Relaxed structures: RhTi on amorphous ZrO2

The learned potential PET-MAD made the oxide and the electrode by melting and quenching. DFT then relaxed the atoms toward forces of 0.1 eV/Å.

A periodic stack of oxide and electrode (O84Rh39Ti38Zr42), relaxed in r2SCAN:
203
Lattice="10.5 0 0 0 10.5 0 0 0 25.8867" pbc="T T T"
Zr 0.87 6.266 0.261
O 3.047 7.422 0.324
Zr 9.824 2.537 0.784
Zr 9.115 9.459 0.772
O 3.129 0.393 0.916
O 0.303 4.424 0.955
O 7.714 7.781 0.965
O 0.009 0.523 1.118
Zr 6.58 1.209 1.071
O 5.032 2.774 1.082
O 0 7.911 1.203
O 7.808 3.009 1.429
O 4.972 8.624 1.693
O 2.42 2.791 1.804
Zr 6.59 4.661 1.826
O 4.735 5.721 1.764
O 7.59 10.11 1.969
O 1.833 6.155 2.164
Zr 1.638 0.228 2.314
O 2.288 8.859 2.472
Zr 3.62 7.299 2.694
O 10.275 2.659 2.842
Zr 6.752 8.239 2.756
Zr 1.227 4.27 2.918
O 5.603 1.056 2.982
Zr 4.135 2.626 3.044
O 7.343 6.094 3.022
Zr 0.554 7.694 3.275
O 5.864 3.842 3.546
O 10.221 5.692 3.491
O 0.19 9.72 3.542
O 8.742 8.121 3.638
O 2.663 1.112 3.835
O 3.109 4.261 3.865
O 5.164 7.479 4.066
O 2.281 7.27 4.441
O 8.148 1.119 4.539
Zr 8.685 6.222 4.644
O 6.857 9.352 4.699
Zr 9.671 2.621 4.81
Zr 6.103 0.792 4.911
O 0.912 3.678 4.944
O 8.296 4.173 5.043
Zr 9.13 9.842 4.988
O 4.593 2.351 5.09
O 0.184 0.936 5.393
O 10.274 7.508 5.409
Zr 6.198 4.053 5.575
Zr 2.659 0.441 5.726
O 4.512 10.075 5.658
Zr 2.792 3.921 5.895
Zr 5.523 8.158 6.025
O 6.976 6.281 6.075
O 4.557 4.817 6.298
Zr 1.614 7.395 6.372
O 1.539 9.482 6.486
O 6.467 2.199 6.598
O 3.732 7.636 6.825
O 2.914 2.058 6.908
O 1.823 5.42 6.863
Rh 9.991 1.352 7.336
Rh 8.065 9.732 7.656
Ti 4.75 2.101 7.917
Ti 7.316 6.243 8.021
Ti 7.633 1.61 8.051
Ti 0.837 9.937 8.266
Rh 1.932 2.632 8.691
Ti 3.861 7.621 8.748
Ti 1.61 5.215 8.765
Rh 4.488 4.345 8.903
Rh 6.242 8.153 8.901
Rh 5.5 0.368 9.115
Ti 9.9 3.127 9.07
Rh 7.289 3.956 9.124
Rh 9.537 5.798 9.242
Rh 1.171 7.772 9.254
Ti 9.1 8.402 9.336
Rh 3.049 9.962 9.38
Rh 9.646 0.686 9.801
Ti 1.392 1.148 10.648
Rh 7.525 10.01 10.578
Ti 5.449 5.655 10.653
Ti 6.216 2.191 10.773
Ti 3.339 3.357 10.769
Rh 2.985 6.168 10.783
Rh 0.753 3.997 10.906
Rh 7.566 7.032 11.029
Ti 8.351 4.586 11.267
Ti 0.143 6.625 11.312
Ti 5.525 8.809 11.328
Ti 2.53 8.711 11.386
Rh 4.007 0.867 11.492
Rh 0.197 9.383 11.635
Ti 9.266 1.508 12.233
Ti 8.506 8.734 12.623
Rh 4.21 4.476 12.787
Rh 1.874 2.578 12.917
Rh 6.874 3.491 12.854
Rh 6.744 0.489 12.971
Rh 1.446 5.541 13.174
Rh 9.803 3.651 13.274
Rh 9.116 6.288 13.279
Ti 6.625 6.497 13.285
Ti 3.572 6.896 13.405
Rh 4.394 9.432 13.436
Ti 1.775 0.226 13.457
Ti 4.551 1.924 13.588
Ti 0.716 7.983 13.917
Rh 9.47 10.429 14.193
Ti 7.798 1.886 14.778
Ti 5.461 4.542 14.933
Ti 2.584 4.212 14.994
Ti 6.771 9.266 14.986
Ti 0.218 2.131 15.112
Rh 7.891 4.381 15.271
Ti 10.379 5.313 15.33
Rh 5.029 7.298 15.356
Rh 9.135 7.934 15.444
Rh 2.628 1.537 15.492
Rh 5.725 0.949 15.65
Ti 3.483 9.559 15.617
Rh 2.122 6.782 15.714
Rh 0.918 9.622 16.004
Ti 7.135 6.651 16.336
Rh 4.268 3.258 16.595
Ti 9.062 10.381 16.752
Rh 9.534 2.766 17.02
Ti 6.69 3.196 17.191
Ti 4.072 5.879 17.226
Rh 9.218 5.574 17.41
Ti 1.143 3.99 17.479
Ti 0.265 7.549 17.462
Rh 3.888 0.641 17.64
Rh 3.022 8.401 17.743
Ti 1.425 0.785 17.78
Rh 8.187 8.393 17.907
Ti 5.498 8.943 17.901
O 6.379 3.848 18.938
O 4.24 5.471 19.184
O 5.125 10.396 19.202
O 1.392 4.504 19.301
O 2.864 2.011 19.397
O 6.661 8.397 19.447
O 0.773 7.29 19.509
O 0.876 0.493 19.646
Zr 6.268 6.313 19.582
Zr 4.449 3.379 19.801
O 7.462 1.561 19.881
Zr 10.144 5.535 19.914
Zr 2.95 7.045 19.947
Zr 0.014 9.224 20.007
O 8.052 5.523 20.12
Zr 3.322 0.083 20.39
Zr 7.826 3.409 20.448
O 9.88 3.45 20.459
Zr 6.671 10.406 20.529
Zr 1.333 2.768 20.748
O 8.638 9.708 20.715
O 4.91 7.145 20.923
O 2.362 8.845 21.045
O 4.875 1.654 21.15
O 3.059 3.822 21.24
O 5.911 4.192 21.329
O 2.089 1.113 21.897
O 10.121 6.056 21.886
O 2.522 6.347 21.875
O 4.928 9.811 21.913
O 10.467 8.681 22.047
O 8.179 3.419 22.504
O 7.167 0.458 22.646
O 0.934 3.652 22.718
Zr 5.115 7.878 22.767
Zr 8.73 9.421 22.763
Zr 1.623 7.888 22.944
O 7.144 8.137 22.903
Zr 5.024 1.179 23.144
Zr 2.687 4.65 23.112
O 9.818 0.694 23.198
Zr 6.178 4.323 23.31
Zr 9.689 4.956 23.439
O 7.657 5.655 23.437
O 4.659 5.736 23.485
O 4.038 3.039 23.669
O 3.461 8.447 23.746
Zr 1.334 0.716 23.754
Zr 8.312 1.876 23.864
O 1.327 6.133 24.106
O 6.367 2.449 24.187
O 3.436 0.641 24.329
O 1.192 9.375 24.359
O 9.373 3.31 24.808
O 8.793 8.883 24.767
Zr 7.591 7.134 24.926
O 5.539 7.745 24.964
O 9.502 6.184 25.105
O 1.3 2.088 25.234
O 2.984 4.574 25.385
O 5.646 0.127 25.536
Zr 3.223 2.434 25.745
O 6.409 5.266 25.686
Zr 4.417 6.034 25.658
Zr 4.026 9.347 25.739
O 8.371 1.005 25.767

A periodic stack of oxide and electrode (O84Rh39Ti38Zr42), relaxed in r2SCAN:
203
Lattice="10.5 0 0 0 10.5 0 0 0 25.8107" pbc="T T T"
O 5.639 6.827 -0.002
Zr 7.122 0.622 0.101
Zr 2.081 3.243 0.422
Zr 7.036 5.475 0.625
O 3.266 1.355 0.798
Zr 9.569 8.585 0.96
O 3.195 6.083 1.141
O 0.46 6.895 1.124
Zr 9.462 2.93 1.301
O 0.696 1.895 1.408
O 0.494 4.43 1.37
O 0.905 9.504 1.466
O 5.912 0.729 1.71
Zr 2.381 7.894 1.801
O 3.781 9.426 2.022
O 7.614 2.471 2.115
O 8.543 4.807 2.071
O 8.964 10.335 2.06
O 3.07 3.408 2.314
O 5.939 5.235 2.408
Zr 4.168 1.611 2.626
O 8.863 7.471 2.564
Zr 0.573 0.487 2.829
Zr 3.948 5.086 2.906
Zr 10.374 5.91 2.965
O 6.613 9.024 3.11
Zr 7.509 0.546 3.278
O 9.648 1.867 3.436
O 1.109 7.735 3.365
O 3.685 7.154 3.474
O 2.461 0.976 3.59
O 5.34 3.036 3.63
Zr 7.247 3.971 3.556
Zr 4.703 8.933 3.9
O 1.608 5.334 4.092
O 5.132 0.482 4.287
Zr 7.841 7.908 4.322
O 9.235 4.347 4.56
O 7.492 2.102 4.791
O 9.831 6.899 4.83
O 8.339 9.884 4.823
O 3.984 4.773 4.947
O 7.237 5.856 4.922
O 0.431 10.387 4.917
O 2.951 9.176 5.022
Zr 1.786 7.306 5.206
O 1.055 2.535 5.443
Zr 9.545 2.467 5.42
O 5.869 8.001 5.424
Zr 2.286 0.467 5.654
Zr 5.591 1.992 5.758
Zr 2.245 4.082 5.811
O 3.504 2.223 6.129
Zr 5.392 5.851 6.06
Zr 9.011 5.745 6.297
O 6.115 3.867 6.367
O 3.448 6.882 6.389
Zr 9.721 9.611 6.437
O 0.848 5.584 6.512
O 8.34 7.949 6.471
O 0.899 8.389 6.803
O 9.558 1.098 7.007
O 9.049 3.806 7.063
Ti 6.569 8.686 7.278
Rh 6.267 0.867 7.98
Ti 3.917 7.501 8.118
Ti 3.541 2.096 8.154
Rh 4 9.898 8.197
Ti 6.093 3.625 8.343
Ti 0.351 1.214 8.412
Ti 1.265 5.62 8.358
Rh 6.18 6.525 8.428
Ti 1.588 9.166 8.444
Rh 3.88 4.612 8.704
Ti 9.298 3.679 8.93
Rh 1.522 3.324 9.02
Rh 8.421 8.061 8.954
Ti 7.952 10.249 9.749
Rh 9.846 5.974 9.902
Rh 5.888 8.806 10.021
Rh 2.405 0.714 10.067
Rh 2.457 6.9 10.063
Rh 10.344 10.031 10.13
Ti 5.256 0.946 10.179
Rh 7.366 4.951 10.221
Rh 7.599 2.159 10.345
Ti 4.891 6.044 10.521
Rh 0.103 2.284 11.047
Ti 3.591 9.049 10.992
Rh 5.247 3.413 11.127
Ti 7.727 7.399 11.206
Ti 2.808 2.856 11.265
Ti 0.402 7.954 11.252
Ti 1.119 5.079 11.376
Ti 8.948 4.142 11.871
Ti 1.287 0.223 12.285
Rh 4.266 0.948 12.41
Ti 8.854 1.067 12.415
Rh 3.479 5.283 12.451
Ti 6.304 9.84 12.487
Rh 5.496 7.408 12.651
Rh 9.115 8.965 12.684
Ti 6.294 4.934 12.789
Rh 2.365 7.74 12.759
Rh 6.75 2.212 13.101
Rh 10.284 6.111 13.242
Ti 0.506 3.088 13.565
Ti 4.049 3.382 13.954
Ti 3.41 9.718 14.01
Rh 2.325 1.677 14.117
Rh 8.272 4.381 14.18
Rh 10.392 0.444 14.347
Ti 7.961 7.002 14.309
Ti 2.088 5.684 14.435
Ti 0.51 8.39 14.53
Ti 5.701 1.005 14.935
Ti 8.253 9.7 14.885
Ti 5.042 6.362 14.991
Rh 5.793 8.922 15.038
Ti 8.485 2.072 15.355
Rh 6.01 3.633 15.486
Rh 2.954 7.798 15.521
Rh 2.054 3.784 15.834
Ti 10.064 4.94 15.977
Rh 2.108 10.494 16.154
Rh 3.962 1.879 16.363
Rh 0.198 2.113 16.366
Rh 7.159 5.799 16.366
Rh 9.512 7.386 16.435
Rh 10.145 9.985 16.819
Rh 7.291 0.236 16.985
Ti 7.137 8.023 17.047
Ti 4.317 9.832 17.02
Rh 1.424 6.065 17.108
Rh 8.398 3.572 17.222
Ti 4.03 4.518 17.151
Rh 4.691 6.994 17.31
Ti 1.545 8.457 17.503
Ti 6.002 2.238 17.665
Ti 9.231 1.302 18.328
O 7.54 8.872 18.762
O 4.312 9.885 18.888
O 3.616 4.249 18.976
Zr 9.592 8.702 19.123
Zr 9.893 4.893 19.29
O 8.791 2.919 19.403
O 1.49 8.544 19.437
O 5.786 2.573 19.513
Zr 2.758 6.144 19.459
O 9.241 6.749 19.716
O 9.484 0.128 19.937
Zr 5.877 9.011 19.989
O 4.194 7.472 20.273
Zr 2.821 9.984 20.349
O 1.049 5.264 20.445
O 2.775 1.481 20.765
Zr 4.139 3.25 20.763
Zr 7.287 3.098 20.898
O 6.858 0.086 20.961
O 6.75 7.452 20.958
O 8.616 4.704 21.119
O 5.882 4.528 21.32
O 3.42 5.221 21.263
O 4.49 9.77 21.469
O 9.628 8.515 21.732
Zr 8.579 6.594 21.758
Zr 5.154 6.463 21.925
Zr 8.745 10.474 21.883
O 5.466 2.183 22.117
O 1.816 9.81 22.118
O 8.273 2.04 22.371
O 0.536 3.244 22.435
Zr 1.75 4.902 22.51
O 3.125 3.218 22.7
Zr 1.929 1.415 22.832
Zr 5.582 0.249 22.859
O 10.344 0.619 23.042
O 10.332 6.186 23.031
Zr 0.804 8.24 23.038
O 2.341 6.948 23.054
O 7.244 6.525 23.222
O 7.372 9.692 23.242
O 4.951 7.82 23.47
O 4.584 5.313 23.578
O 3.566 0.592 23.826
Zr 9.721 2.484 23.809
Zr 5.114 3.373 24.059
O 6.129 1.597 24.494
Zr 6.781 8.014 24.53
O 1.249 2.173 24.645
O 1.773 5.074 24.724
O 0.014 8.2 24.8
Zr 3.673 6.516 24.888
O 6.653 4.139 25.14
O 9.484 4.075 25.119
O 5.574 9.762 25.095
Zr 10.404 5.872 25.219
O 3.919 3.646 25.526
O 2.842 8.358 25.508
O 8.866 1.638 25.553
O 8.449 6.745 25.681
Zr 3.749 10.156 25.699
O 7.951 9.274 25.754

A periodic stack of oxide and electrode (O84Rh39Ti38Zr42), relaxed in r2SCAN:
203
Lattice="10.5 0 0 0 10.5 0 0 0 25.6434" pbc="T T T"
O 5.303 2.721 0.038
Zr 4.315 0.848 0.092
Zr 7.266 9.605 0.093
Zr 3.447 4.217 0.203
Zr 7.473 2.385 0.26
O 9.399 3.301 0.327
O 1.338 8.317 0.409
O 0.515 0.822 0.638
O 9.347 8.961 0.576
O 8.406 0.717 0.907
O 2.533 5.941 1.056
O 2.956 10.343 1.106
O 5.942 0.345 1.27
O 7.179 6.148 1.312
O 10.198 5.892 1.547
O 1.387 3.553 1.762
Zr 5.178 6.347 1.895
O 4.413 8.192 1.856
Zr 1.974 1.536 2.126
O 7.354 3.187 2.114
Zr 2.377 8.645 2.117
O 7.242 8.718 2.072
O 3.983 1.875 2.198
Zr 9.604 3.895 2.308
O 4.194 4.532 2.308
Zr 9.719 10.392 2.269
Zr 8.64 7.09 2.469
O 10.162 1.979 3.01
Zr 2.139 5.09 3.011
O 10.139 8.406 3.034
Zr 5.581 9.714 2.979
O 1.237 10.276 3.007
Zr 5.527 2.733 3.091
O 8.511 5.246 3.363
O 2.224 7.032 3.48
O 6.314 0.959 3.824
O 5.79 6.509 3.784
O 3.712 9.827 3.789
O 0.362 4.418 4.065
O 8.991 10.388 4.221
O 2.127 1.983 4.253
O 8.501 7.373 4.698
O 4.952 3.333 4.803
O 6.391 9.091 4.799
O 2.875 5.021 4.976
Zr 0.23 2.393 5.11
Zr 10.1 8.78 5.086
Zr 2.535 0.111 5.19
Zr 9.28 5.414 5.28
O 1.623 8.772 5.31
O 8.909 3.265 5.405
Zr 7.391 0.144 5.512
Zr 6.385 7.164 5.535
Zr 2.504 6.916 5.729
O 0.496 0.488 5.91
O 7.249 5.286 5.9
O 0.293 6.728 5.955
O 4.363 7.76 5.969
Zr 3.524 3.493 6.232
O 6.486 1.645 6.353
O 3.46 1.395 6.516
O 1.348 3.246 6.625
O 8.913 9.47 6.746
Zr 7.358 3.351 6.821
O 5.335 3.816 7.389
Ti 10.473 0.021 7.778
Rh 8.166 5.844 7.752
Ti 4.319 8.349 7.812
Ti 0.14 6.576 7.939
Rh 6.162 0.629 8.219
Ti 3.501 0.714 8.288
Ti 5.016 5.482 8.277
Rh 2.576 6.341 8.356
Rh 1.933 9.04 8.436
Ti 7.818 9.335 8.406
Ti 1.042 3.213 8.533
Rh 6.327 7.481 8.734
Rh 9.002 1.739 8.907
Ti 5.869 3.081 9.426
Rh 3.336 3.966 9.436
Ti 8.874 4.188 9.424
Rh 1.345 0.987 9.755
Rh 8.855 7.068 9.87
Rh 5.181 9.55 10.074
Rh 0.564 5.139 10.155
Rh 6.452 5.334 10.317
Ti 0.561 8.109 10.341
Rh 4.202 1.564 10.498
Rh 9.11 9.852 10.502
Ti 7.074 0.868 10.655
Ti 3.964 6.279 10.841
Ti 2.904 9.603 10.844
Ti 9.989 1.699 11.273
Ti 6.953 8.249 11.305
Ti 2.196 3.469 11.422
Rh 7.792 3.266 11.53
Ti 8.731 5.666 11.851
Ti 5.158 3.237 12.218
Rh 1.982 7.629 12.239
Ti 5.174 0.097 12.485
Rh 4.671 7.929 12.463
Rh 2.438 1.272 12.59
Rh 9.488 7.846 12.56
Rh 0.499 10.083 12.552
Rh 10.446 3.624 12.703
Rh 3.386 5.322 13.043
Rh 6.278 5.452 12.993
Ti 8.172 10.178 13.183
Ti 0.858 5.744 13.401
Rh 7.152 1.779 13.621
Ti 3.07 9.442 13.99
Ti 7.537 7.415 14.143
Ti 10.308 1.487 14.27
Ti 8.484 4.207 14.305
Ti 2.513 3.145 14.353
Rh 4.491 1.457 14.512
Rh 5.887 9.282 14.464
Ti 0.171 8.883 14.663
Ti 4.76 6.765 14.851
Rh 2.168 7.359 14.971
Ti 5.509 3.696 15.073
Rh 9.683 6.553 15.185
Rh 2.023 0.907 15.481
Rh 0.421 4.188 15.513
Rh 6.99 5.671 15.767
Rh 8.189 9.522 15.781
Rh 3.229 4.914 15.896
Ti 6.575 0.999 15.961
Rh 8.698 2.504 15.997
Rh 4.276 10.014 16.433
Rh 10.253 0.04 16.712
Ti 1.173 6.203 17.026
Ti 0.522 2.312 17.113
Ti 1.963 9.314 17.139
Ti 4.029 1.888 17.154
Rh 3.815 7.416 17.172
Ti 6.26 8.494 17.163
Rh 6.377 3.151 17.406
Ti 9.377 7.885 17.373
Ti 8.991 4.869 17.62
Ti 4.954 5.049 17.561
Rh 7.241 6.432 18.239
O 1.483 5.726 18.835
O 4.126 1.436 19.038
O 0.172 2.192 18.967
O 6.245 9.359 18.972
O 1.994 9.789 19.009
O 4.253 4.75 19.319
O 9.736 8.492 19.25
Zr 4.174 9.803 19.257
Zr 0.089 10.479 19.382
O 6.947 3.552 19.546
O 9.438 4.623 19.627
Zr 3.175 6.507 19.626
Zr 10.448 6.52 19.945
Zr 5.037 3.01 20.055
Zr 7.736 8.531 20.092
O 6.551 6.546 20.283
O 4.318 8.047 20.355
Zr 0.093 3.111 20.812
O 8.777 10.345 20.808
Zr 7.623 4.847 20.886
O 1.538 7.6 20.851
O 0.836 1.084 21.045
O 0.872 4.908 21.327
O 8.924 6.957 21.331
O 3.394 2.915 21.448
O 3.762 10.413 21.356
O 3.647 5.884 21.646
O 8.847 2.896 21.74
O 6.279 1.339 21.847
O 5.92 4.051 21.772
Zr 5.335 6.964 21.916
O 6.702 8.758 21.975
Zr 2.479 1.24 22.221
Zr 8.344 0.98 22.471
Zr 2.163 8.186 22.667
Zr 2.359 4.657 22.76
Zr 5.276 10.093 22.807
O 1.252 2.833 22.945
O 7.005 6.12 22.879
O 4.191 8.288 22.992
Zr 8.619 7.636 23.27
Zr 5.599 2.837 23.378
O 1.777 10.095 23.46
O 4.172 1.244 23.617
O 2.13 6.512 23.731
O 0.169 8.051 23.658
O 8.637 9.674 23.741
O 9.938 1.265 23.904
O 3.963 4.043 23.856
O 7.002 1.163 24.198
O 7.202 3.787 24.332
O 9.217 6.136 24.576
Zr 0.035 9.871 24.749
O 1.436 4.503 24.825
O 7.155 7.792 24.768
O 5.334 9.757 24.782
Zr 0.581 2.597 24.993
Zr 7.074 5.724 24.971
Zr 0.697 6.483 25.364
O 2.589 2.237 25.605
O 5.108 5.579 25.587

A periodic stack of oxide and electrode (O84Rh39Ti38Zr42), relaxed in r2SCAN:
203
Lattice="10.5 0 0 0 10.5 0 0 0 25.4616" pbc="T T T"
Zr 7.588 5.289 0.14
Zr 0.299 7.074 0.111
Zr 7.148 8.563 0.085
O 8.58 2.596 0.199
O 8.023 10.408 0.213
Zr 6.584 1.598 0.275
Zr 3.891 6.299 0.305
Zr 3.853 9.786 0.457
O 2.041 5.809 0.834
O 8.109 7.115 1.248
O 10.239 0.979 1.442
O 0.128 3.653 1.373
O 4.927 0.951 1.544
O 3.386 8.043 1.48
O 10.409 8.84 1.503
O 2.475 0.224 1.653
O 5.77 8.944 1.684
O 2.775 3.417 1.847
O 7.746 4.389 2.023
O 4.947 5.877 2.051
O 0.004 6.329 2.059
O 7.282 1.522 2.306
Zr 9.09 2.558 2.33
Zr 1.39 4.757 2.566
Zr 3.456 1.87 2.764
Zr 0.728 10.402 2.799
Zr 9.194 7.542 3.061
Zr 6.382 10.306 3.094
Zr 6.262 4.808 3.333
Zr 4.183 7.472 3.282
O 8.135 9.342 3.35
O 4.91 3.253 3.741
O 10.126 3.767 3.826
O 2.557 6.26 3.833
O 9.826 1.184 3.879
O 1.938 1.139 4.008
O 7.638 6.323 4.025
O 4.754 0.69 4.203
O 0.065 9.014 4.255
O 2.146 3.715 4.377
O 5.509 8.64 4.375
O 2.895 8.756 4.4
O 7.358 3.613 4.691
O 5.091 6.034 4.717
O 10.177 6.489 4.682
O 7.208 0.689 5.087
Zr 0.711 2.419 5.189
Zr 8.983 4.9 5.212
Zr 1.364 7.64 5.234
Zr 5.832 2.197 5.313
Zr 8.951 10.198 5.292
Zr 3.402 4.838 5.456
Zr 6.622 7.317 5.838
Zr 4.178 9.751 5.773
O 8.289 8.405 5.916
O 10.398 0.807 6.301
O 4.991 3.748 6.338
O 1.847 5.918 6.305
O 9.999 3.695 6.482
O 7.798 5.735 6.646
O 4.606 1.011 6.722
O 5.726 9.008 6.844
Rh 2.306 3.09 7.802
Rh 4.846 6.556 7.886
Rh 1.884 8.907 7.862
Ti 0.478 0.334 7.997
Ti 2.212 6.257 8.095
Rh 8.5 8.806 8.067
Ti 4.736 4.112 8.154
Ti 3.547 1.225 8.318
Ti 10.468 3.495 8.348
Ti 7.436 5.623 8.473
Ti 6.091 9.762 8.591
Rh 8.271 0.821 9.039
Rh 5.939 2.162 9.12
Ti 10.292 8.088 9.214
Rh 4.048 8.646 9.301
Rh 8.433 3.462 9.602
Rh 10.362 5.619 9.742
Rh 6.673 7.455 9.964
Rh 2.412 4.66 10.07
Ti 4.482 6.089 10.174
Rh 1.698 1.931 10.408
Ti 2.15 9.874 10.413
Rh 4.451 0.506 10.731
Ti 9.857 1.49 10.676
Rh 6.22 4.476 10.728
Rh 1.813 7.289 10.676
Ti 8.123 9.492 10.705
Ti 4.059 3.049 11.016
Ti 8.42 5.793 11.171
Ti 6.828 1.71 11.31
Rh 10.447 9.363 11.545
Ti 4.756 8.541 11.607
Ti 0.463 4.108 11.785
Ti 2.867 5.95 12.435
Rh 8.328 3.478 12.455
Ti 0.191 7.215 12.669
Rh 7.786 7.578 12.66
Ti 1.452 0.88 12.823
Ti 5.91 5.944 12.789
Rh 2.594 8.918 12.816
Rh 6.487 10.112 12.77
Rh 9.113 0.81 12.966
Rh 5.428 3.418 13.137
Rh 2.566 3.046 13.227
Ti 4.391 0.762 13.258
Rh 1.017 5.226 14.011
Ti 8.611 5.148 14.197
Ti 7.19 1.917 14.267
Ti 10.234 2.695 14.273
Ti 4.858 8.503 14.449
Ti 8.383 9.293 14.431
Rh 0.437 9.747 14.413
Rh 3.927 5.932 14.572
Rh 9.731 7.205 15.012
Rh 6.649 6.943 15.216
Ti 1.903 7.579 15.247
Rh 4.436 2.008 15.416
Rh 3.179 9.799 15.376
Ti 5.789 4.261 15.499
Rh 1.528 1.494 15.641
Rh 6.326 10.366 15.664
Ti 2.622 3.841 15.803
Rh 9.023 0.781 16.02
Rh 8.136 3.441 16.154
Rh 10.429 4.854 16.418
Ti 4.574 6.552 16.857
Ti 7.904 5.938 17.008
Rh 8.326 8.581 16.974
Ti 0.542 9.89 16.979
Ti 6.349 1.869 17.188
Ti 0.034 2.655 17.216
Rh 2.35 5.8 17.286
Ti 3.32 0.94 17.398
Ti 0.053 7.064 17.467
Rh 4.57 3.786 17.627
Ti 5.73 9.073 17.601
Rh 2.52 8.639 17.7
O 5.214 7.303 18.521
O 7.441 5.753 18.848
O 0.129 10.264 18.93
O 7.079 1.782 18.983
O 0.657 2.857 19.033
Zr 8.278 10.488 18.95
O 2.864 1.172 19.284
O 0.011 6.776 19.376
O 6.276 9.444 19.45
Zr 7.125 3.792 19.499
Zr 0.503 4.81 19.698
O 5.09 4.261 19.779
Zr 7.237 7.533 19.82
O 2.766 8.024 19.784
Zr 3.956 6.251 19.904
Zr 0.609 8.574 20.097
Zr 0.842 1.238 20.248
Zr 3.814 9.896 20.157
O 9.043 4.303 20.258
O 8.874 8.933 20.314
Zr 3.69 2.818 20.366
O 2.506 4.72 20.421
O 9.336 1.299 20.523
O 5.717 6.691 21.015
O 1.904 10.035 21.114
O 4.538 1.099 21.338
O 1.88 2.274 21.612
O 7.085 3.385 21.588
O 8.272 6.885 21.632
O 0.359 5.21 21.811
O 7.263 10.383 21.83
O 3.322 6.757 21.986
O 4.456 8.986 21.972
O 0.318 8.328 22.1
Zr 8.781 4.965 22.183
Zr 8.346 1.614 22.259
O 3.908 3.595 22.282
Zr 8.72 8.797 22.495
Zr 2.249 5.123 22.653
Zr 5.518 10.468 22.897
Zr 5.303 7.022 23.036
O 9.4 3.168 23.065
Zr 2.257 8.537 23.092
O 9.448 0.142 23.219
Zr 5.63 3.596 23.421
O 6.743 8.508 23.404
Zr 2.621 1.908 23.545
O 7.052 5.196 23.452
O 6.753 1.746 23.59
O 1.595 6.655 23.908
O 3.157 10.382 23.884
O 4.298 5.349 23.957
O 1.778 3.752 24.087
O 4.422 2.118 24.354
O 3.946 7.977 24.425
O 0.842 1.418 24.538
O 9.16 8.277 24.517
O 9.536 5.388 24.793
O 1.199 8.957 24.802
Zr 10.408 3.258 24.891
O 5.642 10.227 24.918
O 6.086 6.738 25.183
Zr 10.095 10.279 25.213
O 6.186 3.679 25.436
